Relaxed structures: P4/nmm WO3(001) on P42/mbc SeO2(100)

3 cells of WO3(001) on 2 of SeO2(100), with [100] along [001]; the film is strained by +3.6% and −4.6% in the plane and +0.3% along its normal. The learned potential PET-MAD placed the film on the substrate, for up to three pairs of terminations. DFT then relaxed up to 6 Å on each side of the interface, with the rest of the substrate held and the rest of the film rigid, and the same atoms of each slab alone.

The interface (188 O, 40 Se and 36 W atoms), relaxed in r2SCAN+rVV10:
264
Lattice="5.0592 0 0 0 16.4874 0 0 0 60.48" pbc="T T F"
O 5.044 2.524 7.117
O 5.044 10.768 7.117
Se 5.049 2.302 8.69
Se 5.049 10.546 8.69
O 1.252 0.961 8.875
O 3.795 0.953 8.89
O 1.252 9.204 8.875
O 3.795 9.197 8.89
O 2.537 3.682 9.048
O 2.537 11.926 9.048
Se 2.529 5.262 9.407
Se 2.529 13.506 9.407
Se 2.516 1.067 10.113
Se 2.516 9.311 10.113
O 1.21 5.241 10.615
O 2.512 7.723 10.573
O 1.21 13.484 10.615
O 2.512 15.967 10.573
O 3.812 5.259 10.661
O 3.812 13.502 10.661
Se 5.05 6.588 10.796
Se 5.05 14.831 10.796
O 5.055 1.466 11.46
O 5.055 9.709 11.46
O 0.01 6.756 12.407
O 0.01 14.999 12.407
Se 5.058 1.723 13.064
O 1.27 3.013 13.124
O 3.791 3.016 13.127
Se 5.058 9.966 13.064
O 1.27 11.256 13.124
O 3.791 11.26 13.127
O 2.53 0.502 13.413
O 2.53 8.746 13.413
Se 2.53 7.13 13.697
Se 2.53 15.373 13.697
Se 2.53 3.008 14.415
Se 2.53 11.251 14.415
O 2.53 4.624 14.699
O 2.53 12.868 14.699
Se 0 5.824 15.003
O 1.265 7.114 14.987
O 3.794 7.114 14.987
Se 0 14.068 15.003
O 1.265 15.357 14.987
O 3.794 15.357 14.987
O 0 2.704 15.614
O 0 10.948 15.614
O 0 5.539 16.619
O 0 13.783 16.619
O 1.265 1.13 17.247
O 3.794 1.13 17.247
Se 0 2.42 17.231
O 1.265 9.374 17.247
O 3.794 9.374 17.247
Se 0 10.664 17.231
O 2.53 3.619 17.534
O 2.53 11.863 17.534
Se 2.53 5.236 17.819
Se 2.53 13.48 17.819
Se 2.53 1.114 18.537
Se 2.53 9.358 18.537
O 2.53 7.741 18.821
O 2.53 15.985 18.821
O 1.265 5.252 19.109
O 3.794 5.252 19.109
Se 0 6.542 19.125
O 1.265 13.495 19.109
O 3.794 13.495 19.109
Se 0 14.786 19.125
O 0 1.417 19.736
O 0 9.661 19.736
O 0 6.826 20.741
O 0 15.07 20.741
Se 0 1.702 21.353
O 1.265 2.992 21.369
O 3.794 2.992 21.369
Se 0 9.946 21.353
O 1.265 11.236 21.369
O 3.794 11.236 21.369
O 2.53 0.502 21.656
O 2.53 8.746 21.656
Se 2.53 7.13 21.941
Se 2.53 15.373 21.941
Se 2.53 3.008 22.659
Se 2.53 11.251 22.659
O 2.518 4.612 22.927
O 2.517 12.851 22.968
O 1.265 7.141 23.223
O 3.785 7.124 23.244
O 1.265 15.378 23.227
O 3.786 15.368 23.242
Se 0.007 5.848 23.314
Se 0.004 14.093 23.309
O 5.042 2.563 23.888
O 4.842 10.892 23.996
O 0.033 5.606 24.925
O 0.027 13.864 24.926
O 1.534 1.21 25.44
Se 0.205 2.416 25.485
O 2.841 3.655 25.529
O 1.328 9.562 25.513
Se 5.014 10.724 25.604
O 4.14 1.034 25.949
O 2.737 11.959 25.886
O 3.917 9.312 25.999
Se 2.701 13.556 26.226
Se 2.894 5.065 26.343
Se 2.633 1.157 26.907
Se 2.402 9.393 26.981
O 2.502 16.066 27.237
O 4.301 4.535 27.33
O 2.222 7.829 27.304
O 1.383 13.44 27.452
O 3.925 13.563 27.542
O 1.761 4.485 27.626
Se 0.188 14.768 27.693
Se 0.379 5.199 28.524
O 3.237 11.775 29.322
O 0.254 14.893 29.303
O 3.385 1.063 29.407
O 3.374 6.28 29.412
O 0.261 3.898 29.513
W 3.043 11.932 31
W 3.027 0.963 31.08
W 3.066 6.434 31.113
O 1.718 7.712 31.15
O 1.704 13.176 31.13
O 1.68 2.216 31.23
O 2.004 10.341 31.222
O 1.981 15.912 31.164
O 2.012 4.935 31.317
O 4.285 8.022 31.337
O 4.564 10.694 31.44
O 4.248 13.442 31.369
O 4.212 2.522 31.547
O 4.512 16.224 31.524
O 4.563 5.303 31.644
W 0.496 14.719 31.599
W 0.49 3.73 31.711
W 0.549 9.227 31.729
O 3.012 0.943 33.318
O 3.027 6.516 33.327
O 3.042 11.928 33.301
O 0.686 14.641 33.326
O 0.709 3.675 33.438
O 0.664 9.15 33.448
W 3.087 11.941 35.041
W 3.083 0.953 35.06
W 3.085 6.45 35.072
O 1.824 2.315 35.345
O 4.357 2.325 35.347
O 4.362 5.071 35.347
O 1.824 7.811 35.345
O 4.357 7.821 35.347
O 4.362 10.567 35.347
O 1.824 13.307 35.345
O 4.357 13.316 35.347
O 4.362 16.062 35.347
O 1.833 5.069 35.351
O 1.833 10.565 35.351
O 1.833 16.061 35.351
W 0.567 3.697 35.615
W 0.567 9.193 35.615
W 0.567 14.689 35.615
O 3.097 0.948 37.262
O 3.097 6.443 37.262
O 3.097 11.939 37.262
O 0.568 3.696 37.366
O 0.568 9.191 37.366
O 0.568 14.687 37.366
W 3.096 0.949 39.013
W 3.096 6.445 39.013
W 3.096 11.941 39.013
O 1.824 2.315 39.278
O 4.357 2.325 39.281
O 1.833 5.069 39.285
O 4.362 5.071 39.281
O 1.824 7.811 39.278
O 4.357 7.821 39.281
O 1.833 10.565 39.285
O 4.362 10.567 39.281
O 1.824 13.307 39.278
O 4.357 13.316 39.281
O 1.833 16.061 39.285
O 4.362 16.062 39.281
W 0.567 3.697 39.549
W 0.567 9.193 39.549
W 0.567 14.689 39.549
O 3.097 0.948 41.196
O 3.097 6.443 41.196
O 3.097 11.939 41.196
O 0.568 3.696 41.3
O 0.568 9.191 41.3
O 0.568 14.687 41.3
W 3.096 0.949 42.946
W 3.096 6.445 42.946
W 3.096 11.941 42.946
O 1.824 2.315 43.212
O 4.357 2.325 43.214
O 1.833 5.069 43.218
O 4.362 5.071 43.214
O 1.824 7.811 43.212
O 4.357 7.821 43.214
O 1.833 10.565 43.218
O 4.362 10.567 43.214
O 1.824 13.307 43.212
O 4.357 13.316 43.214
O 1.833 16.061 43.218
O 4.362 16.062 43.214
W 0.567 3.697 43.483
W 0.567 9.193 43.483
W 0.567 14.689 43.483
O 3.097 0.948 45.129
O 3.097 6.443 45.129
O 3.097 11.939 45.129
O 0.568 3.696 45.233
O 0.568 9.191 45.233
O 0.568 14.687 45.233
W 3.096 0.949 46.88
W 3.096 6.445 46.88
W 3.096 11.941 46.88
O 1.824 2.315 47.146
O 4.357 2.325 47.148
O 4.362 5.071 47.148
O 1.824 7.811 47.146
O 4.357 7.821 47.148
O 4.362 10.567 47.148
O 1.824 13.307 47.146
O 4.357 13.316 47.148
O 4.362 16.062 47.148
O 1.833 5.069 47.152
O 1.833 10.565 47.152
O 1.833 16.061 47.152
W 0.567 3.697 47.416
W 0.567 9.193 47.416
W 0.567 14.689 47.416
O 3.093 0.946 49.075
O 3.093 6.442 49.075
O 3.093 11.938 49.075
O 0.569 3.698 49.169
O 0.569 9.194 49.169
O 0.569 14.69 49.169
W 3.103 0.951 50.792
W 3.103 6.447 50.792
W 3.103 11.942 50.792
O 1.832 2.268 51.229
O 4.332 2.298 51.211
O 1.858 5.09 51.23
O 4.352 5.114 51.22
O 1.832 7.764 51.229
O 4.332 7.794 51.211
O 1.858 10.586 51.23
O 4.352 10.61 51.22
O 1.832 13.26 51.229
O 4.332 13.29 51.211
O 1.858 16.082 51.23
O 4.352 16.106 51.22
W 0.575 3.699 51.502
W 0.575 9.194 51.502
W 0.575 14.69 51.502
O 0.558 3.697 53.187
O 0.558 9.193 53.187
O 0.558 14.689 53.187

The strained slab of P4/nmm WO3(001) alone (108 O and 36 W atoms), relaxed in r2SCAN+rVV10:
144
Lattice="5.0592 0 0 0 16.4874 0 0 0 38.4" pbc="T T F"
O 3.178 0.94 7.287
O 3.178 6.436 7.288
O 3.178 11.931 7.287
W 3.073 0.925 8.968
W 3.073 6.421 8.968
W 3.073 11.917 8.968
O 1.761 2.242 9.229
O 1.951 4.902 9.188
O 1.761 7.738 9.228
O 1.951 10.398 9.188
O 1.761 13.234 9.228
O 1.951 15.894 9.188
O 4.324 2.443 9.29
O 4.514 5.144 9.329
O 4.324 7.939 9.291
O 4.514 10.64 9.328
O 4.324 13.435 9.291
O 4.514 16.135 9.328
W 0.555 3.691 9.684
W 0.556 9.187 9.684
W 0.556 14.683 9.684
O 3.092 0.929 11.302
O 3.092 6.425 11.302
O 3.092 11.922 11.302
O 0.622 3.681 11.407
O 0.622 9.177 11.407
O 0.621 14.672 11.407
W 3.105 0.933 13.044
W 3.105 6.428 13.044
W 3.105 11.924 13.044
O 1.835 2.298 13.342
O 4.368 2.308 13.344
O 1.844 5.053 13.348
O 4.373 5.054 13.344
O 1.835 7.794 13.342
O 4.368 7.804 13.344
O 1.844 10.548 13.348
O 4.373 10.55 13.344
O 1.835 13.29 13.342
O 4.368 13.3 13.344
O 1.844 16.044 13.348
O 4.373 16.046 13.344
W 0.578 3.68 13.613
W 0.578 9.176 13.613
W 0.578 14.672 13.613
O 3.109 0.931 15.259
O 3.109 6.427 15.259
O 3.109 11.923 15.259
O 0.579 3.679 15.363
O 0.579 9.175 15.363
O 0.579 14.671 15.363
W 3.108 0.933 17.01
W 3.108 6.428 17.01
W 3.108 11.924 17.01
O 1.835 2.298 17.276
O 4.368 2.308 17.278
O 1.844 5.053 17.282
O 4.373 5.054 17.278
O 1.835 7.794 17.276
O 4.368 7.804 17.278
O 1.844 10.548 17.282
O 4.373 10.55 17.278
O 1.835 13.29 17.276
O 4.368 13.3 17.278
O 1.844 16.044 17.282
O 4.373 16.046 17.278
W 0.578 3.68 17.546
W 0.578 9.176 17.546
W 0.578 14.672 17.546
O 3.109 0.931 19.193
O 3.109 6.427 19.193
O 3.109 11.923 19.193
O 0.579 3.679 19.297
O 0.579 9.175 19.297
O 0.579 14.671 19.297
W 3.108 0.933 20.944
W 3.108 6.428 20.944
W 3.108 11.924 20.944
O 1.835 2.298 21.209
O 4.368 2.308 21.212
O 1.844 5.053 21.215
O 4.373 5.054 21.212
O 1.835 7.794 21.209
O 4.368 7.804 21.212
O 1.844 10.548 21.215
O 4.373 10.55 21.212
O 1.835 13.29 21.209
O 4.368 13.3 21.212
O 1.844 16.044 21.215
O 4.373 16.046 21.212
W 0.578 3.68 21.48
W 0.578 9.176 21.48
W 0.578 14.672 21.48
O 3.109 0.931 23.127
O 3.109 6.427 23.127
O 3.109 11.923 23.127
O 0.579 3.679 23.231
O 0.579 9.175 23.231
O 0.579 14.671 23.231
W 3.108 0.933 24.877
W 3.108 6.428 24.877
W 3.108 11.924 24.877
O 1.835 2.298 25.143
O 4.368 2.308 25.145
O 1.844 5.053 25.149
O 4.373 5.054 25.145
O 1.835 7.794 25.143
O 4.368 7.804 25.145
O 1.844 10.548 25.149
O 4.373 10.55 25.145
O 1.835 13.29 25.143
O 4.368 13.3 25.145
O 1.844 16.044 25.149
O 4.373 16.046 25.145
W 0.578 3.68 25.414
W 0.578 9.176 25.414
W 0.578 14.672 25.414
O 3.104 0.93 27.072
O 3.104 6.426 27.072
O 3.104 11.921 27.072
O 0.581 3.681 27.166
O 0.581 9.177 27.166
O 0.581 14.673 27.166
W 3.114 0.934 28.789
W 3.114 6.43 28.789
W 3.114 11.926 28.789
O 1.844 2.252 29.226
O 4.343 2.282 29.208
O 1.87 5.074 29.227
O 4.364 5.097 29.217
O 1.844 7.748 29.226
O 4.343 7.778 29.208
O 1.87 10.57 29.227
O 4.364 10.593 29.217
O 1.844 13.243 29.226
O 4.343 13.273 29.208
O 1.87 16.066 29.227
O 4.364 16.089 29.217
W 0.587 3.682 29.5
W 0.587 9.178 29.5
W 0.587 14.674 29.5
O 0.569 3.681 31.184
O 0.569 9.176 31.184
O 0.569 14.672 31.184
